Relaxed surfaces of Sr3Ni4 (R-3m)

Miller indices refer to the conventional cell with roughly a = 4.1 Å, c = 35.4 Å. A slab's termination, or an adsorbate's site, needn't be the most stable one. Unless it was free, the lattice is the bulk crystal's, which may come from another functional.

A (0001) slab (4 Ni and 3 Sr atoms), relaxed in RPBE:
7
Lattice="3.9837 0 0 -1.9919 3.45 0 0 0 23.9997" pbc="T T F"
Sr 0 0 7.646
Ni 1.992 1.15 9.69
Ni 0 2.3 9.692
Sr 0 0 12
Ni 1.992 1.15 14.308
Ni 0 2.3 14.309
Sr 0 0 16.354

A (0001) slab with H added as an adsorbate (1 H, 12 Ni and 9 Sr atoms), relaxed in RPBE with the first 12 atoms held:
22
Lattice="0 6.9 0 -5.9756 3.45 0 0 0 23.9997" pbc="T T F"
Sr 0 0 6.396
Sr -1.992 3.45 6.396
Sr -3.984 6.9 6.396
Ni -1.992 1.15 8.44
Ni -3.984 2.3 8.442
Ni 0 2.3 8.442
Ni -3.984 4.6 8.44
Ni 0 4.6 8.44
Ni -1.992 5.75 8.442
Sr 0 0 10.75
Sr -1.992 3.45 10.75
Sr -3.984 6.9 10.75
Ni -1.992 1.15 12.936
Ni -3.989 2.303 13.037
Ni -1.992 5.744 13.037
Ni -5.97 5.753 13.037
Ni -3.984 4.6 13.081
Ni 0 4.6 13.081
Sr -0.102 0.059 15.117
Sr -1.992 3.332 15.117
Sr -3.882 6.959 15.117
H -1.992 1.15 16.377

A (0001) slab with CO added as an adsorbate (1 C, 12 Ni, 1 O and 9 Sr atoms), relaxed in RPBE with the first 12 atoms held:
23
Lattice="0 6.9 0 -5.9756 3.45 0 0 0 23.9997" pbc="T T F"
Sr 0 0 6.396
Sr -1.992 3.45 6.396
Sr -3.984 6.9 6.396
Ni -1.992 1.15 8.44
Ni -3.984 2.3 8.442
Ni 0 2.3 8.442
Ni -3.984 4.6 8.44
Ni 0 4.6 8.44
Ni -1.992 5.75 8.442
Sr 0 0 10.75
Sr -1.992 3.45 10.75
Sr -3.984 6.9 10.75
Ni -1.991 1.157 13.021
Ni -1.991 5.745 13.017
Ni -3.984 2.303 13.056
Ni -3.984 4.598 13.055
Ni -5.974 5.753 13.056
Ni -5.974 8.049 13.055
Sr -1.99 3.455 15.115
Sr -3.925 6.9 15.083
Sr -0.055 6.9 15.083
C -1.992 6.817 17.307
O -1.986 6.797 18.478

A (0001) slab with CO added as an adsorbate (1 C, 12 Ni, 1 O and 9 Sr atoms), relaxed in RPBE with the first 12 atoms held:
23
Lattice="0 6.9 0 -5.9756 3.45 0 0 0 23.9997" pbc="T T F"
Sr 0 0 6.396
Sr -1.992 3.45 6.396
Sr -3.984 6.9 6.396
Ni -1.992 1.15 8.44
Ni -3.984 2.3 8.442
Ni 0 2.3 8.442
Ni -3.984 4.6 8.44
Ni 0 4.6 8.44
Ni -1.992 5.75 8.442
Sr 0 0 10.75
Sr -1.992 3.45 10.75
Sr -3.984 6.9 10.75
Ni -1.995 1.152 13.046
Ni -3.981 2.298 13.046
Ni 0 2.304 13.046
Ni -3.981 4.602 13.046
Ni 0 4.597 13.046
Ni -1.995 5.748 13.046
Sr 0 0 15.066
Sr -1.992 3.45 15.097
Sr -3.984 6.9 15.097
C 0 0 17.895
O 0 0 19.051

A (0001) slab with CO added as an adsorbate (1 C, 12 Ni, 1 O and 9 Sr atoms), relaxed in RPBE with the first 12 atoms held:
23
Lattice="0 6.9 0 -5.9756 3.45 0 0 0 23.9997" pbc="T T F"
Sr 0 0 6.396
Sr -1.992 3.45 6.396
Sr -3.984 6.9 6.396
Ni -1.992 1.15 8.44
Ni -3.984 2.3 8.442
Ni 0 2.3 8.442
Ni -3.984 4.6 8.44
Ni 0 4.6 8.44
Ni -1.992 5.75 8.442
Sr 0 0 10.75
Sr -1.992 3.45 10.75
Sr -3.984 6.9 10.75
Ni 0 2.302 13.034
Ni -3.98 4.599 13.026
Ni -1.996 8.049 13.026
Ni 0 4.6 13.054
Ni -1.992 5.748 13.056
Ni -3.983 9.198 13.056
Sr 0 0.044 15.107
Sr -1.986 3.432 15.104
Sr -3.99 6.882 15.104
C 0 2.1 16.863
O 0 3.243 17.262
